Relaxed structures from a DFT study of Y on Ni's site at the 1/2⟨110⟩ edge dislocation in Ni (Fm-3m)

They can include metastable forms and reference structures, such as a clean host or a free molecule. Learned potentials proposed many of the starting structures, and made any amorphous part.

The defect in the dipole's cell (Ni743Y, net moment 475.4 μB), relaxed in RPBE with the first 502 atoms held:
744
Lattice="39.1815 0 0 0.065 24.6281 2.177 0 0 8.7077" pbc="T T T"
Ni 13.014 1.258 0.639
Ni 28.683 6.847 0.636
Ni 23.668 6.92 0.636
Ni 26.174 6.865 0.636
Ni 31.193 6.863 0.636
Ni 33.701 6.915 0.635
Ni 21.172 7.009 0.636
Ni 36.202 7.001 0.634
Ni 18.698 7.128 0.649
Ni 38.684 7.111 0.64
Ni 26.06 0.731 0.725
Ni 28.665 0.705 0.728
Ni 31.269 0.728 0.726
Ni 23.46 0.802 0.715
Ni 33.866 0.796 0.716
Ni 20.858 0.911 0.698
Ni 36.464 0.9 0.699
Ni 18.248 1.038 0.679
Ni 39.068 1.021 0.682
Ni 15.633 1.165 0.658
Ni 1.95 7.242 0.672
Ni 16.267 7.271 0.694
Ni 4.35 7.377 0.751
Ni 13.881 7.39 0.792
Ni 6.726 7.414 0.866
Ni 9.112 7.386 0.933
Ni 11.504 7.396 0.901
Ni 17.029 3.124 1.344
Ni 3.725 3.226 1.322
Ni 14.4 3.247 1.309
Ni 6.372 3.305 1.284
Ni 9.052 3.316 1.261
Ni 11.738 3.307 1.273
Ni 25.069 15.135 1.347
Ni 24.807 2.797 1.403
Ni 27.382 2.752 1.409
Ni 29.956 2.751 1.409
Ni 32.53 2.794 1.404
Ni 22.227 2.881 1.39
Ni 35.106 2.874 1.392
Ni 19.637 2.994 1.37
Ni 37.691 2.981 1.375
Ni 1.107 3.103 1.352
Ni 24.971 8.947 1.364
Ni 27.45 8.913 1.356
Ni 29.931 8.911 1.356
Ni 32.411 8.943 1.363
Ni 22.498 9.021 1.375
Ni 34.887 9.013 1.372
Ni 20.04 9.131 1.393
Ni 37.35 9.117 1.386
Ni 0.614 9.246 1.412
Ni 17.6 9.268 1.424
Ni 32.336 15.127 1.351
Ni 22.64 15.215 1.405
Ni 34.765 15.207 1.408
Ni 20.211 15.354 1.45
Ni 15.171 9.404 1.471
Ni 12.743 9.474 1.529
Ni 17.768 15.489 1.479
Ni 7.706 5.32 1.839
Ni 10.4 5.315 1.826
Ni 4.979 5.29 1.928
Ni 13.115 5.297 1.888
Ni 28.704 17.22 1.934
Ni 18.449 5.08 2.047
Ni 2.304 5.186 2.016
Ni 15.824 5.208 1.991
Ni 26.314 17.205 1.98
Ni 31.092 17.194 1.988
Ni 26.131 4.813 2.101
Ni 28.675 4.793 2.104
Ni 31.219 4.811 2.102
Ni 23.583 4.872 2.093
Ni 33.765 4.868 2.095
Ni 21.026 4.964 2.076
Ni 36.318 4.956 2.081
Ni 38.884 5.065 2.058
Ni 23.775 11.042 2.103
Ni 26.235 10.99 2.083
Ni 28.695 10.974 2.074
Ni 31.156 10.986 2.083
Ni 33.618 11.035 2.101
Ni 21.322 11.14 2.126
Ni 36.073 11.129 2.122
Ni 23.938 17.223 2.092
Ni 33.468 17.216 2.102
Ni 18.88 11.273 2.152
Ni 16.441 11.41 2.183
Ni 21.547 17.353 2.184
Ni 19.109 17.493 2.223
Ni 27.405 23.308 2.239
Ni 30.05 23.306 2.238
Ni 24.772 23.355 2.228
Ni 32.679 23.351 2.227
Ni 35.293 23.446 2.207
Ni 22.154 23.455 2.208
Ni 19.539 23.582 2.188
Ni 16.931 23.709 2.169
Ni 16.941 1.103 2.846
Ni 14.324 1.217 2.825
Ni 29.938 6.85 2.813
Ni 24.92 6.888 2.813
Ni 27.428 6.852 2.813
Ni 32.447 6.885 2.813
Ni 22.418 6.961 2.812
Ni 34.953 6.954 2.812
Ni 19.931 7.065 2.817
Ni 37.446 7.053 2.812
Ni 0.732 7.174 2.829
Ni 17.476 7.196 2.843
Ni 27.479 13.049 2.788
Ni 29.92 13.046 2.789
Ni 25.035 13.074 2.814
Ni 32.365 13.067 2.815
Ni 34.812 13.142 2.85
Ni 22.589 13.151 2.85
Ni 27.362 0.712 2.904
Ni 29.968 0.711 2.905
Ni 24.76 0.761 2.898
Ni 32.568 0.757 2.899
Ni 35.164 0.845 2.885
Ni 22.16 0.853 2.884
Ni 19.554 0.973 2.865
Ni 37.765 0.959 2.868
Ni 3.156 7.313 2.882
Ni 15.07 7.342 2.914
Ni 20.15 13.279 2.883
Ni 17.709 13.417 2.911
Ni 5.539 7.412 2.986
Ni 12.693 7.405 3.028
Ni 20.642 19.477 3.014
Ni 18.051 19.599 2.978
Ni 7.917 7.398 3.088
Ni 10.31 7.385 3.107
Ni 34.149 19.347 3.078
Ni 23.295 19.355 3.089
Ni 26.022 19.294 3.191
Ni 28.723 19.287 3.222
Ni 31.426 19.287 3.182
Ni 7.709 3.316 3.446
Ni 10.396 3.313 3.439
Ni 38.988 3.041 3.541
Ni 18.335 3.058 3.535
Ni 2.413 3.166 3.515
Ni 15.718 3.189 3.505
Ni 5.044 3.275 3.48
Ni 13.074 3.287 3.467
Ni 26.21 8.926 3.536
Ni 28.69 8.908 3.532
Ni 31.171 8.923 3.536
Ni 23.733 8.979 3.546
Ni 33.65 8.973 3.544
Ni 26.282 15.124 3.499
Ni 28.702 15.123 3.478
Ni 31.123 15.117 3.502
Ni 28.669 2.746 3.586
Ni 23.518 2.835 3.574
Ni 26.095 2.769 3.584
Ni 31.243 2.767 3.585
Ni 33.817 2.83 3.576
Ni 20.934 2.935 3.558
Ni 36.397 2.925 3.561
Ni 21.267 9.072 3.56
Ni 36.121 9.061 3.555
Ni 18.818 9.197 3.583
Ni 38.576 9.179 3.574
Ni 16.385 9.34 3.623
Ni 23.854 15.164 3.553
Ni 33.551 15.156 3.557
Ni 21.427 15.282 3.606
Ni 35.98 15.273 3.609
Ni 18.992 15.424 3.644
Ni 13.957 9.45 3.677
Ni 16.54 15.546 3.665
Ni 32.739 21.32 3.747
Ni 22.068 21.431 3.714
Ni 35.373 21.423 3.711
Ni 19.453 21.563 3.685
Ni 16.857 21.684 3.663
Ni 24.708 21.325 3.751
Ni 27.382 21.292 3.781
Ni 30.07 21.288 3.779
Ni 9.055 5.318 4.001
Ni 11.751 5.312 4.023
Ni 6.346 5.315 4.052
Ni 14.48 5.262 4.12
Ni 27.507 17.217 4.121
Ni 29.9 17.211 4.126
Ni 19.742 5.019 4.241
Ni 37.598 5.008 4.248
Ni 0.997 5.125 4.218
Ni 17.145 5.144 4.201
Ni 3.63 5.245 4.156
Ni 25.125 17.199 4.21
Ni 32.28 17.189 4.22
Ni 24.858 4.838 4.275
Ni 27.404 4.798 4.28
Ni 29.947 4.797 4.28
Ni 32.491 4.835 4.277
Ni 22.306 4.915 4.263
Ni 35.04 4.909 4.266
Ni 25.005 11.011 4.269
Ni 27.465 10.979 4.253
Ni 29.926 10.977 4.254
Ni 32.387 11.005 4.269
Ni 22.548 11.086 4.291
Ni 34.847 11.077 4.288
Ni 20.1 11.204 4.315
Ni 37.297 11.19 4.31
Ni 17.661 11.343 4.344
Ni 22.747 17.28 4.322
Ni 34.66 17.274 4.329
Ni 15.63 23.765 4.337
Ni 15.22 11.467 4.377
Ni 20.335 17.426 4.386
Ni 17.874 17.554 4.407
Ni 26.086 23.325 4.412
Ni 28.728 23.302 4.417
Ni 31.367 23.322 4.411
Ni 23.463 23.399 4.395
Ni 33.986 23.393 4.394
Ni 20.846 23.517 4.375
Ni 36.598 23.506 4.375
Ni 18.234 23.647 4.355
Ni 18.248 1.038 5.032
Ni 39.068 1.021 5.036
Ni 15.633 1.165 5.012
Ni 13.014 1.258 4.993
Ni 28.683 6.847 4.99
Ni 23.668 6.92 4.989
Ni 26.174 6.865 4.99
Ni 31.193 6.863 4.99
Ni 33.701 6.915 4.989
Ni 21.172 7.009 4.99
Ni 36.202 7.001 4.988
Ni 18.698 7.128 5.003
Ni 38.684 7.111 4.994
Ni 1.95 7.242 5.026
Ni 16.267 7.271 5.048
Ni 28.699 13.046 4.962
Ni 23.811 13.104 5.009
Ni 26.257 13.056 4.975
Ni 31.142 13.051 4.976
Ni 33.589 13.097 5.01
Ni 21.369 13.211 5.044
Ni 36.033 13.2 5.043
Ni 26.06 0.731 5.079
Ni 28.665 0.706 5.082
Ni 31.269 0.728 5.08
Ni 23.46 0.802 5.069
Ni 33.866 0.796 5.069
Ni 20.858 0.911 5.052
Ni 36.464 0.9 5.053
Ni 4.35 7.376 5.105
Ni 13.881 7.39 5.146
Ni 18.93 13.349 5.075
Ni 16.486 13.479 5.1
Ni 16.768 19.653 5.144
Ni 6.726 7.414 5.22
Ni 21.957 19.413 5.221
Ni 35.48 19.403 5.214
Ni 19.341 19.54 5.171
Ni 9.112 7.386 5.287
Ni 11.504 7.395 5.255
Ni 24.656 19.314 5.321
Ni 32.793 19.306 5.309
Ni 27.377 19.29 5.393
Ni 30.069 19.285 5.389
Ni 6.372 3.305 5.638
Ni 9.051 3.316 5.615
Ni 11.738 3.307 5.626
Ni 22.227 2.881 5.744
Ni 35.106 2.874 5.746
Ni 19.637 2.994 5.724
Ni 37.691 2.981 5.728
Ni 1.107 3.103 5.706
Ni 17.029 3.124 5.698
Ni 3.725 3.226 5.675
Ni 14.4 3.247 5.663
Ni 24.971 8.947 5.717
Ni 27.45 8.913 5.71
Ni 29.931 8.911 5.71
Ni 32.411 8.943 5.716
Ni 22.498 9.021 5.729
Ni 34.887 9.013 5.726
Ni 20.04 9.131 5.746
Ni 37.35 9.117 5.739
Ni 25.069 15.135 5.701
Ni 27.492 15.124 5.66
Ni 29.911 15.119 5.662
Ni 32.336 15.127 5.705
Ni 24.807 2.797 5.757
Ni 27.382 2.752 5.762
Ni 29.956 2.751 5.763
Ni 32.53 2.794 5.758
Ni 0.614 9.246 5.765
Ni 17.6 9.268 5.778
Ni 15.171 9.404 5.825
Ni 22.64 15.215 5.758
Ni 34.765 15.207 5.761
Ni 20.211 15.354 5.804
Ni 17.768 15.489 5.833
Ni 18.153 21.625 5.85
Ni 12.743 9.474 5.883
Ni 26.041 21.301 5.946
Ni 31.409 21.295 5.943
Ni 23.384 21.371 5.908
Ni 34.06 21.365 5.905
Ni 20.758 21.497 5.875
Ni 28.726 21.289 5.962
Ni 7.706 5.32 6.193
Ni 10.4 5.315 6.18
Ni 13.115 5.297 6.241
Ni 15.824 5.208 6.345
Ni 4.98 5.29 6.282
Ni 26.314 17.205 6.333
Ni 28.704 17.22 6.288
Ni 31.092 17.194 6.342
Ni 23.583 4.872 6.447
Ni 33.765 4.868 6.449
Ni 21.026 4.964 6.43
Ni 36.318 4.956 6.435
Ni 18.449 5.08 6.401
Ni 38.884 5.065 6.412
Ni 2.304 5.186 6.37
Ni 26.235 10.99 6.437
Ni 28.695 10.974 6.428
Ni 31.156 10.986 6.437
Ni 23.938 17.223 6.446
Ni 26.131 4.813 6.455
Ni 28.675 4.793 6.458
Ni 31.219 4.811 6.456
Ni 23.775 11.042 6.457
Ni 33.618 11.035 6.455
Ni 21.322 11.14 6.479
Ni 36.073 11.129 6.476
Ni 18.88 11.273 6.506
Ni 16.441 11.41 6.537
Ni 33.468 17.216 6.456
Ni 21.547 17.353 6.537
Ni 19.539 23.582 6.542
Ni 16.931 23.709 6.523
Ni 19.109 17.493 6.577
Ni 27.405 23.308 6.593
Ni 30.05 23.306 6.592
Ni 24.772 23.355 6.582
Ni 32.679 23.351 6.581
Ni 35.293 23.446 6.561
Ni 22.154 23.455 6.562
Ni 27.479 13.049 7.142
Ni 29.92 13.046 7.142
Ni 35.164 0.845 7.239
Ni 22.16 0.853 7.238
Ni 19.554 0.973 7.219
Ni 37.765 0.959 7.222
Ni 16.941 1.103 7.2
Ni 14.324 1.217 7.179
Ni 29.938 6.85 7.167
Ni 24.92 6.888 7.167
Ni 27.428 6.852 7.167
Ni 32.447 6.885 7.167
Ni 22.418 6.961 7.166
Ni 34.953 6.954 7.166
Ni 19.931 7.065 7.171
Ni 37.446 7.053 7.167
Ni 0.732 7.174 7.183
Ni 17.476 7.196 7.197
Ni 3.156 7.313 7.236
Ni 25.035 13.074 7.168
Ni 32.365 13.067 7.169
Ni 34.812 13.142 7.204
Ni 22.589 13.151 7.204
Ni 20.15 13.279 7.237
Ni 27.362 0.712 7.258
Ni 29.968 0.711 7.259
Ni 24.76 0.761 7.252
Ni 32.568 0.757 7.253
Ni 15.07 7.342 7.268
Ni 5.539 7.412 7.34
Ni 17.709 13.417 7.265
Ni 18.051 19.599 7.332
Ni 7.917 7.398 7.442
Ni 12.694 7.405 7.382
Ni 34.149 19.347 7.432
Ni 23.294 19.354 7.442
Ni 20.642 19.477 7.368
Ni 10.31 7.385 7.461
Ni 26.022 19.294 7.545
Ni 31.426 19.287 7.536
Ni 28.723 19.288 7.576
Ni 5.044 3.275 7.834
Ni 7.709 3.316 7.8
Ni 10.396 3.314 7.793
Ni 13.074 3.287 7.821
Ni 28.702 15.123 7.833
Ni 28.669 2.746 7.94
Ni 23.518 2.835 7.928
Ni 26.095 2.769 7.938
Ni 31.243 2.767 7.939
Ni 33.817 2.83 7.93
Ni 20.934 2.935 7.912
Ni 36.397 2.925 7.915
Ni 38.988 3.041 7.895
Ni 18.335 3.058 7.889
Ni 2.413 3.167 7.869
Ni 15.718 3.19 7.859
Ni 26.21 8.926 7.89
Ni 28.69 8.908 7.886
Ni 31.171 8.923 7.89
Ni 23.733 8.979 7.9
Ni 33.65 8.973 7.898
Ni 21.267 9.072 7.914
Ni 36.121 9.061 7.909
Ni 18.818 9.197 7.937
Ni 38.576 9.179 7.928
Ni 26.282 15.124 7.853
Ni 31.123 15.117 7.856
Ni 23.854 15.164 7.907
Ni 33.551 15.156 7.911
Ni 16.385 9.34 7.977
Ni 13.957 9.45 8.031
Ni 21.427 15.282 7.961
Ni 35.98 15.273 7.963
Ni 18.992 15.424 7.998
Ni 16.54 15.546 8.019
Ni 19.453 21.563 8.038
Ni 16.857 21.684 8.016
Ni 24.707 21.325 8.105
Ni 27.382 21.292 8.135
Ni 30.069 21.288 8.133
Ni 32.739 21.32 8.101
Ni 22.068 21.431 8.067
Ni 35.373 21.423 8.065
Ni 6.346 5.315 8.406
Ni 9.054 5.318 8.355
Ni 11.751 5.312 8.377
Ni 3.63 5.245 8.51
Ni 14.48 5.262 8.474
Ni 27.507 17.217 8.475
Ni 29.901 17.211 8.48
Ni 24.858 4.838 8.629
Ni 27.404 4.798 8.634
Ni 29.947 4.797 8.635
Ni 32.491 4.835 8.631
Ni 22.306 4.915 8.617
Ni 35.04 4.909 8.62
Ni 19.742 5.019 8.595
Ni 37.598 5.008 8.602
Ni 0.997 5.125 8.572
Ni 17.145 5.144 8.556
Ni 25.005 11.011 8.623
Ni 27.465 10.979 8.608
Ni 29.926 10.976 8.608
Ni 32.387 11.005 8.623
Ni 22.548 11.086 8.645
Ni 34.847 11.077 8.642
Ni 25.125 17.2 8.564
Ni 32.28 17.189 8.575
Ni 20.1 11.204 8.669
Ni 37.297 11.19 8.664
Ni 17.661 11.343 8.698
Ni 15.22 11.467 8.731
Ni 22.747 17.28 8.676
Ni 34.66 17.274 8.683
Ni 20.335 17.426 8.74
Ni 23.463 23.399 8.749
Ni 33.986 23.393 8.749
Ni 20.846 23.517 8.729
Ni 36.598 23.506 8.729
Ni 18.234 23.647 8.709
Ni 15.63 23.765 8.691
Ni 17.874 17.554 8.761
Ni 26.086 23.325 8.766
Ni 28.728 23.303 8.771
Ni 31.367 23.322 8.765
Ni 28.699 13.046 9.315
Ni 26.258 13.056 9.329
Ni 31.142 13.051 9.331
Ni 23.811 13.104 9.363
Ni 33.589 13.097 9.364
Ni 21.369 13.211 9.398
Ni 36.033 13.2 9.397
Ni 18.93 13.349 9.429
Ni 16.486 13.479 9.454
Ni 19.341 19.54 9.525
Ni 16.768 19.653 9.498
Ni 21.957 19.413 9.576
Ni 35.48 19.403 9.569
Ni 24.656 19.314 9.675
Ni 27.377 19.289 9.747
Ni 30.069 19.285 9.744
Ni 32.793 19.306 9.663
Ni 27.492 15.124 10.014
Ni 29.911 15.119 10.016
Ni 20.758 21.497 10.229
Ni 18.153 21.625 10.204
Ni 26.041 21.301 10.3
Ni 28.726 21.289 10.316
Ni 31.409 21.295 10.297
Ni 23.384 21.371 10.262
Ni 34.06 21.365 10.259
Ni 5.106 1.252 0.638
Ni 7.736 1.304 0.625
Ni 10.384 1.306 0.627
Ni 2.49 1.15 0.662
Ni 3.044 9.376 1.456
Ni 5.474 9.463 1.515
Ni 37.187 15.339 1.45
Ni 0.44 15.465 1.476
Ni 5.336 15.543 1.483
Ni 2.89 15.564 1.493
Ni 7.932 15.577 1.492
Ni 15.316 15.592 1.494
Ni 10.384 15.679 1.512
Ni 12.852 15.657 1.502
Ni 7.902 9.476 1.563
Ni 10.323 9.473 1.568
Ni 38.517 11.254 2.146
Ni 3.915 23.813 2.148
Ni 6.52 23.889 2.133
Ni 9.132 23.917 2.134
Ni 11.732 23.882 2.14
Ni 1.775 11.386 2.176
Ni 4.216 11.481 2.215
Ni 13.999 11.508 2.218
Ni 35.853 17.344 2.189
Ni 38.277 17.477 2.226
Ni 1.532 17.589 2.235
Ni 16.64 17.607 2.233
Ni 3.965 17.678 2.235
Ni 11.698 17.743 2.234
Ni 14.16 17.692 2.233
Y 6.611 17.752 2.24
Ni 9.257 17.762 2.235
Ni 37.9 23.569 2.189
Ni 1.322 23.692 2.169
Ni 14.332 23.815 2.152
Ni 6.668 11.529 2.252
Ni 9.115 11.54 2.269
Ni 11.554 11.548 2.252
Ni 3.797 1.205 2.828
Ni 6.418 1.284 2.807
Ni 9.058 1.309 2.803
Ni 11.704 1.29 2.811
Ni 1.184 1.089 2.851
Ni 37.251 13.264 2.881
Ni 0.51 13.397 2.909
Ni 2.96 13.513 2.935
Ni 15.262 13.529 2.934
Ni 10.432 19.826 2.945
Ni 5.415 13.559 2.965
Ni 7.886 13.59 2.982
Ni 10.344 13.626 2.974
Ni 12.805 13.598 2.956
Ni 36.782 19.466 3.011
Ni 0.173 19.587 2.981
Ni 2.717 19.699 2.96
Ni 15.499 19.703 2.96
Ni 12.96 19.779 2.951
Ni 5.217 19.878 2.976
Ni 7.934 19.926 2.971
Ni 1.831 9.314 3.609
Ni 38.41 15.407 3.643
Ni 14.282 21.783 3.648
Ni 6.549 21.867 3.627
Ni 9.169 21.917 3.646
Ni 11.716 21.852 3.641
Ni 4.259 9.432 3.662
Ni 6.69 9.478 3.721
Ni 9.113 9.476 3.749
Ni 11.531 9.48 3.731
Ni 1.679 15.528 3.663
Ni 4.163 15.632 3.675
Ni 14.079 15.632 3.676
Ni 9.107 15.707 3.688
Ni 11.604 15.681 3.685
Ni 37.975 21.551 3.685
Ni 1.375 21.675 3.666
Ni 3.926 21.82 3.658
Ni 6.634 15.569 3.767
Ni 0.556 11.321 4.337
Ni 2.606 23.765 4.343
Ni 5.216 23.858 4.315
Ni 7.824 23.91 4.308
Ni 10.443 23.915 4.321
Ni 13.037 23.858 4.324
Ni 2.996 11.447 4.372
Ni 5.442 11.515 4.413
Ni 7.892 11.541 4.443
Ni 12.776 11.535 4.413
Ni 10.332 11.556 4.44
Ni 37.066 17.414 4.391
Ni 0.333 17.538 4.413
Ni 2.806 17.643 4.415
Ni 12.908 17.723 4.413
Ni 15.396 17.654 4.411
Ni 10.417 17.761 4.414
Ni 39.197 23.635 4.358
Ni 5.279 17.712 4.514
Ni 7.94 17.755 4.515
Ni 2.494 1.144 5.015
Ni 5.107 1.25 4.991
Ni 7.735 1.301 4.978
Ni 10.38 1.3 4.981
Ni 38.47 13.331 5.071
Ni 1.732 13.458 5.097
Ni 4.19 13.558 5.124
Ni 11.576 13.615 5.141
Ni 14.035 13.569 5.121
Ni 1.454 19.642 5.148
Ni 3.995 19.745 5.131
Ni 14.224 19.744 5.132
Ni 6.578 19.782 5.081
Ni 9.158 19.831 5.122
Ni 11.688 19.803 5.126
Ni 6.651 13.563 5.181
Ni 9.112 13.629 5.154
Ni 38.077 19.527 5.171
Ni 3.045 9.38 5.81
Ni 37.191 15.34 5.805
Ni 0.449 15.469 5.83
Ni 2.907 15.575 5.844
Ni 15.313 15.594 5.848
Ni 2.667 21.728 5.838
Ni 15.569 21.737 5.832
Ni 5.258 21.809 5.794
Ni 12.996 21.82 5.822
Ni 7.842 21.858 5.789
Ni 10.428 21.866 5.82
Ni 5.474 9.466 5.87
Ni 7.902 9.479 5.918
Ni 10.321 9.479 5.921
Ni 5.387 15.642 5.893
Ni 7.881 15.68 5.9
Ni 10.368 15.688 5.862
Ni 12.844 15.66 5.857
Ni 36.676 21.487 5.875
Ni 0.088 21.613 5.853
Ni 38.516 11.253 6.499
Ni 1.773 11.384 6.528
Ni 35.855 17.344 6.543
Ni 37.898 23.57 6.544
Ni 1.317 23.695 6.527
Ni 3.921 23.8 6.501
Ni 14.334 23.816 6.508
Ni 6.52 23.884 6.478
Ni 9.125 23.903 6.487
Ni 11.737 23.885 6.499
Ni 4.218 11.493 6.567
Ni 6.668 11.534 6.613
Ni 11.556 11.546 6.604
Ni 14 11.507 6.571
Ni 9.113 11.555 6.62
Ni 38.288 17.477 6.58
Ni 1.568 17.591 6.589
Ni 16.639 17.607 6.587
Ni 4.028 17.678 6.59
Ni 6.609 17.737 6.587
Ni 11.662 17.744 6.588
Ni 14.15 17.693 6.587
Ni 9.193 17.759 6.59
Ni 1.189 1.084 7.202
Ni 3.798 1.204 7.18
Ni 6.418 1.284 7.16
Ni 9.058 1.307 7.155
Ni 11.7 1.286 7.161
Ni 37.249 13.264 7.234
Ni 0.505 13.394 7.26
Ni 2.951 13.507 7.282
Ni 15.263 13.529 7.287
Ni 5.417 13.583 7.325
Ni 7.885 13.617 7.342
Ni 10.352 13.619 7.321
Ni 12.809 13.595 7.307
Ni 0.182 19.585 7.334
Ni 2.738 19.69 7.319
Ni 15.495 19.702 7.313
Ni 5.297 19.772 7.264
Ni 7.859 19.816 7.26
Ni 10.411 19.816 7.304
Ni 12.951 19.777 7.305
Ni 36.785 19.465 7.365
Ni 6.55 21.88 7.944
Ni 1.83 9.311 7.962
Ni 4.258 9.43 8.013
Ni 38.407 15.406 7.996
Ni 1.67 15.523 8.015
Ni 4.13 15.603 8.032
Ni 14.081 15.631 8.029
Ni 9.14 15.678 8.047
Ni 11.612 15.677 8.037
Ni 37.978 21.55 8.04
Ni 1.386 21.669 8.019
Ni 3.975 21.766 7.993
Ni 11.706 21.845 7.994
Ni 14.279 21.782 8.003
Ni 9.124 21.861 7.982
Ni 6.689 9.477 8.073
Ni 9.113 9.474 8.1
Ni 11.533 9.476 8.083
Ni 6.634 15.683 8.075
Ni 0.552 11.318 8.69
Ni 2.989 11.434 8.721
Ni 37.066 17.413 8.743
Ni 5.285 17.709 8.665
Ni 7.933 17.752 8.664
Ni 39.202 23.632 8.712
Ni 2.623 23.747 8.688
Ni 5.218 23.853 8.668
Ni 7.825 23.906 8.661
Ni 10.428 23.897 8.667
Ni 13.033 23.854 8.678
Ni 5.441 11.509 8.764
Ni 7.893 11.535 8.793
Ni 10.34 11.539 8.79
Ni 12.779 11.532 8.766
Ni 0.333 17.536 8.761
Ni 2.809 17.634 8.764
Ni 12.907 17.721 8.762
Ni 15.396 17.654 8.763
Ni 10.415 17.751 8.763
Ni 38.467 13.33 9.425
Ni 1.723 13.452 9.449
Ni 6.577 19.898 9.386
Ni 4.163 13.507 9.466
Ni 6.651 13.574 9.5
Ni 9.139 13.574 9.497
Ni 11.584 13.609 9.493
Ni 14.037 13.568 9.475
Ni 38.079 19.526 9.523
Ni 1.464 19.637 9.499
Ni 4.041 19.719 9.483
Ni 14.222 19.743 9.484
Ni 9.113 19.804 9.474
Ni 11.678 19.798 9.478
Ni 36.677 21.486 10.228
Ni 0.094 21.61 10.204
Ni 2.682 21.72 10.18
Ni 15.568 21.737 10.185
Ni 5.254 21.836 10.161
Ni 12.991 21.818 10.173
Ni 7.845 21.885 10.155
Ni 10.414 21.858 10.162
